Relaxed structures from a DFT study of Se on O's site in HfO2 (P21/c)

They can include metastable forms and reference structures, such as a clean host or a free molecule. Learned potentials proposed many of the starting structures, and made any amorphous part.

A periodic cell (Hf48O95Se), relaxed in HSE06:
144
Lattice="-4.2489 10.3633 -5.2169 4.2489 10.3633 5.2169 11.0918 -5.1816 -5.2374" pbc="T T T"
Hf 7.554 5.129 -8.827
O 6.059 6.437 -7.923
O 6.559 3.738 -7.684
O 6.623 9.037 -7.738
O 8.436 0.815 -7.016
O 3.321 6.015 -7.001
O 8.466 11.195 -7.026
O 8.276 5.738 -6.752
Hf 5.096 10.12 -6.765
Hf 5.041 4.963 -6.707
Hf 7.331 7.512 -6.364
Hf 7.301 2.33 -6.279
Hf 2.186 7.564 -6.307
O 9.043 -1.758 -6.056
O 9.076 3.332 -6.07
O 9.06 8.603 -6.106
O 3.896 3.432 -6.01
O 3.909 8.627 -6.037
O -1.211 8.662 -6.004
O 10.852 -3.982 -5.373
O 10.866 1.28 -5.351
O 10.838 6.439 -5.357
O 5.717 11.604 -5.351
O 5.729 1.234 -5.328
O 5.716 6.432 -5.324
O 0.621 6.454 -5.328
O 10.845 11.597 -5.349
O 0.645 11.667 -5.323
O 6.211 3.91 -5.106
O 1.099 9.133 -5.11
O 6.226 9.089 -5.136
O 8.037 1.721 -4.392
O 2.924 6.924 -4.405
O 8.012 6.972 -4.398
O 2.92 12.125 -4.409
O 7.999 12.062 -4.443
Hf 9.807 -2.406 -4.159
Hf 9.778 2.788 -4.153
Hf 4.666 7.977 -4.151
Hf 9.76 7.987 -4.164
Hf 9.689 13.091 -4.153
Hf 4.651 2.801 -4.124
Hf -0.467 7.997 -4.129
Hf 4.664 13.172 -4.144
Hf -0.158 13.288 -4.122
Se -2.456 12.508 -3.754
Hf 6.88 0.188 -3.697
Hf 12.042 0.226 -3.736
Hf 1.761 5.41 -3.698
Hf 6.887 5.402 -3.729
Hf 11.979 5.4 -3.722
Hf 6.85 10.548 -3.714
Hf 1.784 10.577 -3.683
Hf 11.979 10.557 -3.719
Hf 6.879 15.757 -3.712
O 8.614 4.337 -3.469
O 8.6 9.513 -3.453
O 8.59 -0.899 -3.443
O 3.485 4.331 -3.421
O -1.686 9.494 -3.4
O 3.5 9.506 -3.429
O 3.518 14.715 -3.439
O 8.584 14.656 -3.426
O 10.437 1.325 -2.75
O 5.31 1.329 -2.72
O 0.187 6.523 -2.723
O 5.31 6.515 -2.726
O 10.414 6.515 -2.748
O 0.262 11.731 -2.709
O 5.303 11.692 -2.734
O 10.404 11.654 -2.744
O 5.312 16.892 -2.735
O 5.785 -1.329 -2.499
O 5.795 3.843 -2.522
O 10.903 3.842 -2.528
O 0.688 3.861 -2.513
O 0.652 9.04 -2.512
O 5.798 9.021 -2.511
O 10.898 9.01 -2.524
O 0.782 14.247 -2.494
O 5.797 14.197 -2.507
O 7.619 0.845 -1.814
O 2.49 6.045 -1.786
O 7.612 6.037 -1.812
O 12.706 6.028 -1.823
O 2.526 11.22 -1.79
O 7.608 11.223 -1.819
O 2.542 16.441 -1.798
O 2.487 0.884 -1.738
Hf 9.344 4.977 -1.552
Hf 4.219 -0.193 -1.514
Hf -0.904 4.985 -1.526
Hf 4.23 4.987 -1.539
Hf -0.948 10.137 -1.495
Hf 4.235 10.148 -1.525
Hf 9.332 10.143 -1.55
Hf -0.881 15.35 -1.545
Hf 4.245 15.332 -1.53
Hf 1.323 2.435 -1.127
Hf 6.487 2.377 -1.133
Hf 11.524 2.363 -1.125
Hf 1.322 7.582 -1.093
Hf 6.449 7.56 -1.104
Hf 11.563 7.555 -1.1
Hf 1.346 12.731 -1.073
Hf 6.438 12.726 -1.089
Hf 1.331 17.925 -1.075
O 8.206 3.432 -0.853
O 3.123 3.427 -0.806
O 13.253 3.425 -0.842
O 3.061 8.638 -0.824
O 8.166 8.643 -0.82
O 3.069 13.819 -0.82
O 9.988 6.436 -0.127
O 4.875 6.474 -0.11
O 4.875 11.623 -0.113
O 0.198 4.011 0.046
O 10.479 3.923 0.091
O 5.495 4.022 0.053
O 0.229 9.13 0.098
O 5.367 9.124 0.114
O 10.478 9.098 0.095
O 0.254 14.28 0.099
O 5.365 14.302 0.106
O 0.184 19.386 0.123
O 7.201 6.946 0.792
O 12.306 6.895 0.794
O 2.03 6.995 0.827
O 2.065 12.096 0.808
O 7.17 12.088 0.827
O 2.058 17.271 0.822
Hf 3.794 8.004 1.081
Hf 8.92 8.007 1.078
Hf 3.794 13.176 1.074
Hf 6.063 5.471 1.529
Hf 6 10.582 1.54
O 2.856 4.59 1.692
O 2.628 9.528 1.781
O 7.729 9.51 1.822
O 2.624 14.683 1.793
O 4.496 6.577 2.52
O 4.441 11.721 2.492
O 4.925 9.06 2.739
Hf 3.333 10.138 3.692

A periodic cell (Hf48O95Se), relaxed in HSE06:
144
Lattice="-4.2489 10.3633 -5.2169 4.2489 10.3633 5.2169 11.0918 -5.1816 -5.2374" pbc="T T T"
Hf 7.553 5.129 -8.829
O 6.058 6.438 -7.924
O 6.557 3.739 -7.685
O 6.621 9.037 -7.739
O 8.435 0.815 -7.017
O 3.319 6.016 -7.002
O 8.465 11.195 -7.027
O 8.275 5.739 -6.754
Hf 5.095 10.121 -6.766
Hf 5.039 4.964 -6.708
Hf 7.33 7.512 -6.365
Hf 7.299 2.33 -6.28
Hf 2.185 7.565 -6.308
O 9.042 -1.757 -6.058
O 9.075 3.333 -6.072
O 9.058 8.604 -6.107
O 3.895 3.433 -6.011
O 3.908 8.628 -6.038
O -1.212 8.662 -6.005
O 10.851 -3.981 -5.374
O 10.865 1.28 -5.352
O 10.836 6.439 -5.358
O 5.716 11.605 -5.352
O 10.843 11.598 -5.35
O 5.728 1.235 -5.329
O 5.715 6.433 -5.325
O 0.619 6.455 -5.329
O 0.644 11.668 -5.324
O 6.21 3.911 -5.107
O 1.097 9.134 -5.111
O 6.225 9.089 -5.138
O 8.035 1.721 -4.393
O 2.923 6.924 -4.406
O 8.011 6.973 -4.399
O 2.919 12.125 -4.41
O 7.998 12.063 -4.445
Hf 9.806 -2.405 -4.16
Hf 9.777 2.788 -4.154
Hf 4.664 7.977 -4.152
Hf 9.759 7.987 -4.165
Hf 9.688 13.092 -4.155
Hf 4.65 2.801 -4.125
Hf -0.468 7.997 -4.13
Hf 4.662 13.173 -4.145
Hf -0.16 13.288 -4.124
Se -2.457 12.509 -3.755
Hf 6.879 0.189 -3.699
Hf 12.04 0.227 -3.737
Hf 1.76 5.411 -3.699
Hf 6.885 5.402 -3.73
Hf 11.978 5.4 -3.723
Hf 6.848 10.549 -3.715
Hf 1.782 10.577 -3.684
Hf 11.977 10.558 -3.72
Hf 6.877 15.758 -3.713
O 8.613 4.337 -3.47
O 8.599 9.513 -3.454
O 8.588 -0.899 -3.444
O 3.483 4.332 -3.422
O -1.687 9.495 -3.401
O 3.499 9.506 -3.43
O 3.516 14.715 -3.44
O 8.582 14.656 -3.427
O 10.436 1.325 -2.751
O 5.308 1.329 -2.721
O 0.186 6.524 -2.724
O 5.308 6.516 -2.727
O 10.413 6.516 -2.749
O 0.261 11.732 -2.711
O 5.302 11.693 -2.736
O 10.402 11.655 -2.745
O 5.311 16.892 -2.736
O 5.784 -1.328 -2.5
O 5.794 3.843 -2.524
O 10.902 3.843 -2.529
O 0.686 3.862 -2.514
O 0.651 9.041 -2.513
O 5.796 9.022 -2.512
O 10.896 9.011 -2.525
O 0.78 14.248 -2.496
O 5.795 14.198 -2.508
O 7.618 0.846 -1.816
O 2.488 6.045 -1.788
O 7.61 6.037 -1.813
O 12.705 6.029 -1.824
O 2.524 11.22 -1.791
O 7.607 11.223 -1.82
O 2.54 16.442 -1.799
O 2.486 0.885 -1.739
Hf 9.342 4.977 -1.553
Hf 9.331 10.143 -1.551
Hf 4.217 -0.192 -1.515
Hf -0.905 4.985 -1.528
Hf 4.229 4.987 -1.54
Hf -0.949 10.138 -1.496
Hf 4.233 10.149 -1.527
Hf 4.243 15.333 -1.532
Hf -0.882 15.35 -1.547
Hf 1.322 2.436 -1.128
Hf 6.485 2.378 -1.134
Hf 11.522 2.363 -1.126
Hf 1.32 7.582 -1.094
Hf 6.447 7.561 -1.105
Hf 11.561 7.555 -1.102
Hf 1.345 12.732 -1.074
Hf 6.436 12.727 -1.09
Hf 1.33 17.925 -1.076
O 8.205 3.433 -0.854
O 3.122 3.427 -0.807
O 13.251 3.426 -0.843
O 3.06 8.638 -0.825
O 8.165 8.644 -0.821
O 3.068 13.82 -0.821
O 9.987 6.437 -0.128
O 4.874 6.475 -0.111
O 4.873 11.623 -0.114
O 0.197 4.012 0.045
O 10.478 3.923 0.09
O 5.494 4.023 0.052
O 0.228 9.13 0.097
O 5.366 9.125 0.113
O 10.476 9.099 0.094
O 0.252 14.28 0.098
O 5.363 14.302 0.105
O 0.183 19.387 0.122
O 7.199 6.947 0.791
O 12.304 6.896 0.793
O 2.029 6.996 0.825
O 2.064 12.097 0.807
O 7.169 12.088 0.826
O 2.057 17.272 0.821
Hf 3.792 8.004 1.08
Hf 8.918 8.007 1.077
Hf 3.792 13.177 1.073
Hf 6.061 5.472 1.527
Hf 5.999 10.582 1.539
O 2.855 4.591 1.69
O 2.627 9.529 1.78
O 7.728 9.511 1.821
O 2.623 14.684 1.791
O 4.494 6.578 2.519
O 4.44 11.721 2.49
O 4.924 9.06 2.738
Hf 3.331 10.139 3.691
